Relaxed surfaces of In2BrCl2 (P4/mmm)

Miller indices refer to the conventional cell with roughly a = 5.4 Å, c = 5.6 Å. A slab's termination, or an adsorbate's site, needn't be the most stable one. Unless it was free, the lattice is the bulk crystal's, which may come from another functional.

A (212) slab (12 Br, 24 Cl and 24 In atoms), relaxed in r2SCAN+rVV10 with the first 24 atoms held:
60
Lattice="7.7037 0 0 0.4359 22.5183 0 0 0 25.1832" pbc="T T F"
Cl 0.436 10.086 10.784
In 4.288 10.086 10.784
In 0.654 21.345 10.784
Cl 4.506 21.345 10.784
Cl 2.253 1.97 11.688
Br 6.105 1.97 11.688
In 0.436 7.6 11.688
Br 2.471 13.229 11.688
Cl 6.323 13.229 11.688
In 4.506 18.859 11.688
Cl 0.436 5.113 12.592
In 4.288 5.113 12.592
In 0.654 16.373 12.592
Cl 4.506 16.373 12.592
In 0.436 2.627 13.495
Br 2.471 8.257 13.495
Cl 6.323 8.257 13.495
In 4.506 13.886 13.495
Cl 2.689 19.516 13.495
Br 6.541 19.516 13.495
Cl 0.436 0.141 14.399
In 4.288 0.141 14.399
In 0.654 11.4 14.399
Cl 4.506 11.4 14.399
In 0.474 18.099 7.752
In 4.034 6.133 7.907
In 0.465 9.298 7.954
Cl 5.846 1.27 8.224
Br 1.955 0.904 8.296
Cl 2.241 11.621 8.342
Cl 7.786 20.614 8.256
Br 6.113 11.674 8.386
Cl 0.31 14.933 9.139
In 0.094 3.129 9.266
Cl 3.973 4.025 9.649
In 5.034 15.227 9.624
In 3.994 1.355 9.836
Br 6.025 7.277 9.846
Cl 2.358 7.393 9.759
In 0.471 12.579 9.84
Cl 6.322 17.876 10.115
Br 2.393 18.057 10.18
Br 2.549 3.429 15.003
Cl 6.323 3.61 15.068
In 4.47 8.907 15.343
Br 6.621 14.209 15.337
In 0.948 20.131 15.347
Cl 2.584 14.093 15.424
Cl 0.969 17.461 15.534
In 7.611 6.259 15.559
In 4.847 18.357 15.917
Cl 4.632 6.553 16.044
Br 6.533 9.813 16.797
Cl 2.701 9.865 16.841
Cl 4.859 0.872 16.927
Br 2.987 20.582 16.887
Cl 6.799 20.216 16.96
In 4.477 12.189 17.229
In 0.907 15.353 17.276
In 4.468 3.387 17.432

A (221) slab (12 Br, 24 Cl and 24 In atoms), relaxed in r2SCAN+rVV10 with the first 26 atoms held:
60
Lattice="12.3857 0 0 -4.5205 14.2661 0 0 0 24.9855" pbc="T T F"
Cl 3.933 3.208 10.719
In 10.125 3.208 10.719
Cl 2.802 6.775 10.719
Cl 1.672 10.342 10.719
In 7.865 10.342 10.719
Cl 0.542 13.908 10.719
In 1.401 0.444 11.606
Br 0.271 4.011 11.606
In -0.859 7.577 11.606
Br -1.989 11.144 11.606
Cl 10.125 1.246 12.493
In 2.802 4.813 12.493
Cl 8.995 4.813 12.493
Cl 7.865 8.379 12.493
In 0.542 11.946 12.493
Cl 6.735 11.946 12.493
In 6.464 2.048 13.38
Br 5.334 5.615 13.38
In 4.204 9.181 13.38
Br 3.074 12.748 13.38
Cl 2.802 2.85 14.267
Cl 1.672 6.417 14.267
In 7.865 6.417 14.267
Cl 0.542 9.983 14.267
Cl -0.588 13.55 14.267
In 5.605 13.55 14.267
In 7.66 14.233 7.087
Cl 3.799 7.119 7.419
Cl 3.018 10.911 7.595
Br 0.32 7.973 8.358
Br 2.292 0.153 8.524
In 1.778 5.246 8.455
In 4.992 1.734 8.662
In -0.467 11.776 8.811
In 2.779 8.825 8.855
Cl 7.275 12.119 8.939
Cl 11.296 1.552 9.214
Cl 8.988 8.677 9.167
Cl 10.153 5.265 9.258
In 7.498 6.319 9.906
In 4.396 12.481 9.968
Br 7.653 2.438 10.155
Br 5.187 9.419 10.214
In 10.887 3.364 14.626
Br 0.214 0.291 14.845
Br -1.872 7.129 14.773
In -3.137 11.785 15.387
Cl 9.019 1.085 15.726
Cl 7.964 4.371 15.816
Cl 6.64 7.852 15.921
In 0.702 8.085 15.879
Cl 5.782 11.724 15.858
In 4.566 6.009 16.432
Br 3.203 8.753 16.51
Br 5.427 1.688 16.645
In 0.83 12.867 16.623
In 2.347 1.788 16.897
Cl -1.839 13.231 17.462
In 7.872 2.459 17.939
Cl -0.238 8.003 18.026

A (100) slab (6 Br, 12 Cl and 12 In atoms), relaxed in r2SCAN+rVV10 with the first 14 atoms held:
30
Lattice="5.5993 0 0 0 10.582 0 0 0 30.213" pbc="T T F"
Cl 0 0 12.461
In 2.8 2.646 12.461
Cl 0 5.291 12.461
In 2.8 7.937 12.461
In 0 0 15.107
Br 2.8 0 15.107
Cl 0 2.646 15.107
In 0 5.291 15.107
Br 2.8 5.291 15.107
Cl 0 7.937 15.107
Cl 0 0 17.752
In 2.8 2.646 17.752
Cl 0 5.291 17.752
In 2.8 7.937 17.752
Cl 0 5.369 7.511
In 2.8 2.874 8.285
In 0 10.489 9.157
In 0 5.443 9.901
Cl 0 2.869 9.955
Br 2.8 5.298 10.192
Br 2.8 0.453 10.258
Cl 0 7.9 10.36
Cl 0 2.609 19.853
Br 2.8 0.007 20.021
Br 2.8 5.744 19.955
In 0 0.152 20.312
Cl 0 8.16 20.258
In 0 5.198 21.056
In 2.8 8.165 21.928
Cl 0 0.078 22.702

A (102) slab (12 Br, 24 Cl and 24 In atoms), relaxed in r2SCAN+rVV10 with the first 24 atoms held:
60
Lattice="5.291 0 0 0 23.9442 0 0 0 29.1876" pbc="T T F"
Cl 0 0.28 12.119
In 2.646 6.267 12.119
Cl 0 12.253 12.119
In 2.646 18.239 12.119
Br 0 3.928 13.356
In 0 9.914 13.356
Cl 2.646 9.914 13.356
Br 0 15.9 13.356
In 0 21.886 13.356
Cl 2.646 21.886 13.356
In 2.646 1.59 14.594
Cl 0 7.576 14.594
In 2.646 13.562 14.594
Cl 0 19.548 14.594
In 0 5.238 15.831
Cl 2.646 5.238 15.831
Br 0 11.224 15.831
In 0 17.21 15.831
Cl 2.646 17.21 15.831
Br 0 23.196 15.831
Cl 0 2.899 17.068
In 2.646 8.885 17.068
Cl 0 14.871 17.068
In 2.646 20.857 17.068
In 0 19.125 7.479
Cl 0 21.688 7.814
In 0 6.688 7.966
In 2.646 16.246 8.363
Br 0 1.544 8.608
Br 0 13.525 8.56
Cl 2.646 19.117 9.001
Cl 2.646 7.438 9.079
In 2.646 22.16 9.461
Cl 0 16.906 9.955
In 2.646 10.156 10.07
Cl 0 5.09 10.211
In 0 2.599 10.876
Br 0 8.651 10.932
In 0 14.533 10.919
Cl 2.646 14.741 11.154
Br 0 20.371 11.177
Cl 2.646 2.718 11.379
Cl 2.646 12.76 17.867
Br 0 6.753 17.957
Cl 2.646 0.375 18.067
In 0 0.642 18.266
In 0 12.497 18.323
Br 0 18.334 18.333
In 2.646 15.697 18.905
Cl 0 10.26 19.186
Cl 0 22.18 19.28
In 2.646 5.122 19.783
Cl 2.646 20.243 19.935
Cl 2.646 7.925 20.023
Br 0 13.985 20.435
Br 0 1.561 20.673
In 2.646 23.23 20.846
In 0 19.708 20.945
Cl 0 5.427 21.335
In 0 8.088 21.58

A (210) slab (6 Br, 12 Cl and 12 In atoms), relaxed in r2SCAN+rVV10 with the first 13 atoms held:
30
Lattice="5.5993 0 0 0 11.831 0 0 0 28.5373" pbc="T T F"
In 0 2.366 11.902
Br 2.8 2.366 11.902
Cl 0 8.282 11.902
Cl 0 0 13.086
In 2.8 5.916 13.086
Cl 0 3.549 14.269
In 0 9.465 14.269
Br 2.8 9.465 14.269
In 2.8 1.183 15.452
Cl 0 7.099 15.452
In 0 4.732 16.635
Br 2.8 4.732 16.635
Cl 0 10.648 16.635
In 0 11.748 6.861
Br 2.8 0.306 7.953
In 2.8 3.143 8.89
Cl 0 9.96 8.917
Cl 0 1.852 9.382
Br 2.8 7.142 9.422
In 0 7.185 9.426
In 2.8 10.268 10.456
Cl 0 4.858 11.167
Cl 0 2.055 17.298
In 2.8 8.91 17.636
Br 2.8 0.127 18.55
In 0 0.066 18.972
Cl 0 5.211 19.144
In 2.8 3.599 19.638
Cl 0 9.659 19.863
Cl 0 1.613 20.796

A (201) slab (12 Br, 24 Cl and 24 In atoms), relaxed in r2SCAN+rVV10 with the first 24 atoms held:
60
Lattice="5.291 0 0 0 24.7714 0 0 0 28.6918" pbc="T T F"
Br 0 0.271 11.954
In 2.646 6.464 11.954
Br 0 12.657 11.954
In 2.646 18.85 11.954
In 0 2.802 13.15
Cl 2.646 2.802 13.15
Cl 0 8.995 13.15
In 0 15.188 13.15
Cl 2.646 15.188 13.15
Cl 0 21.381 13.15
Br 0 5.334 14.346
In 2.646 11.527 14.346
Br 0 17.72 14.346
In 2.646 23.912 14.346
Cl 0 1.672 15.542
In 0 7.865 15.542
Cl 2.646 7.865 15.542
Cl 0 14.058 15.542
In 0 20.251 15.542
Cl 2.646 20.251 15.542
In 2.646 4.204 16.738
Br 0 10.397 16.738
In 2.646 16.589 16.738
Br 0 22.782 16.738
In 0 5.32 7.383
Br 0 2.606 7.658
In 0 17.802 8.003
In 2.646 8.27 8.257
Cl 0 10.886 8.523
Cl 0 23.414 8.628
Cl 2.646 5.375 8.91
Cl 2.646 17.481 9.176
In 2.646 2.353 9.516
Br 0 7.571 9.991
In 2.646 14.74 10.008
Br 0 19.852 10.121
Cl 0 16.09 10.655
In 0 10.169 10.828
In 0 22.486 10.787
Cl 0 4.074 11.009
Cl 2.646 9.982 11.037
Cl 2.646 22.436 11.274
Cl 2.646 12.649 17.516
Cl 0 18.949 17.626
Cl 2.646 0.672 17.708
In 0 0.476 17.868
In 0 12.996 17.929
Cl 0 7.082 18.045
Br 0 3.117 18.707
In 2.646 9.77 18.665
Br 0 15.376 18.805
In 2.646 20.672 19.163
Cl 2.646 5.123 19.54
Cl 2.646 17.857 19.553
Cl 0 11.609 19.94
Cl 0 24.655 20.232
In 2.646 1.988 20.403
In 0 5.828 20.481
Br 0 20.64 20.933
In 0 17.828 21.095

A (110) slab (4 Br, 8 Cl and 8 In atoms), relaxed in r2SCAN+rVV10 with the first 10 atoms held:
20
Lattice="5.5993 0 0 0 7.4826 0 0 0 27.4346" pbc="T T F"
In 2.8 0 10.911
In 0 3.741 10.911
Br 2.8 3.741 10.911
Cl 0 1.871 12.782
Cl 0 5.612 12.782
In 0 0 14.653
Br 2.8 0 14.653
In 2.8 3.741 14.653
Cl 0 1.871 16.523
Cl 0 5.612 16.523
In 0 0 6.85
In 2.8 3.741 7.931
Br 2.8 0 7.956
Cl 0 2.01 8.854
Cl 0 5.472 8.854
Br 2.8 3.741 17.921
In 0 3.741 18.419
In 2.8 0 18.746
Cl 0 1.825 19.913
Cl 0 5.658 19.913
